Relaxed crystal structures

KAuF6 (R-3m), relaxed in r2SCAN+rVV10:
{"group": "R-3m", "cell": {"a": 7.491, "c": 7.154}, "sites": [["K", "3a", 0, 0, 0], ["Au", "3b", 0, 0, 0.5], ["F", "18h", 0.1171, 0.8829, 0.6614]]}

LiAgF6 (P-31c), relaxed in r2SCAN+rVV10:
{"group": "P-31c", "cell": {"a": 5.112, "c": 8.669}, "sites": [["Li", "2a", 0, 0, 0.25], ["Ag", "2c", "1/3", "2/3", 0.25], ["F", "12i", 0.0302, 0.3503, 0.1301]]}

BeNiF6 (P1), relaxed in r2SCAN+rVV10:
{"group": "P1", "cell": {"a": 4.65, "b": 4.707, "c": 4.612, "alpha": 112.36, "beta": 77.64, "gamma": 119.69}, "sites": [["Be", "1a", 0.3244, 0.7848, 0.3621], ["Ni", "1a", 0, 0, 0], ["F", "1a", 0.0422, 0.7835, 0.2362], ["F", "1a", 0.298, 0.4185, 0.2584], ["F", "1a", 0.3237, 0.9398, 0.7372], ["F", "1a", 0.6699, 0.052, 0.2619], ["F", "1a", 0.7168, 0.6125, 0.7689], ["F", "1a", 0.9697, 0.2127, 0.788]]}

BeNiF6 (P-1), relaxed in r2SCAN:
{"group": "P-1", "cell": {"a": 4.798, "b": 5.901, "c": 6.26, "alpha": 87.72, "beta": 97.54, "gamma": 94.33}, "sites": [["Ni", "2i", 0.2624, 0.7528, 0.2361], ["Be", "2i", 0.3039, 0.2642, 0.0954], ["F", "2i", 0.1744, 0.0438, 0.2038], ["F", "2i", 0.3419, 0.4593, 0.2661], ["F", "2i", 0.9073, 0.6637, 0.0975], ["F", "2i", 0.4006, 0.7692, 0.9706], ["F", "2i", 0.5903, 0.8363, 0.3602], ["F", "2i", 0.1322, 0.7339, 0.4782]]}
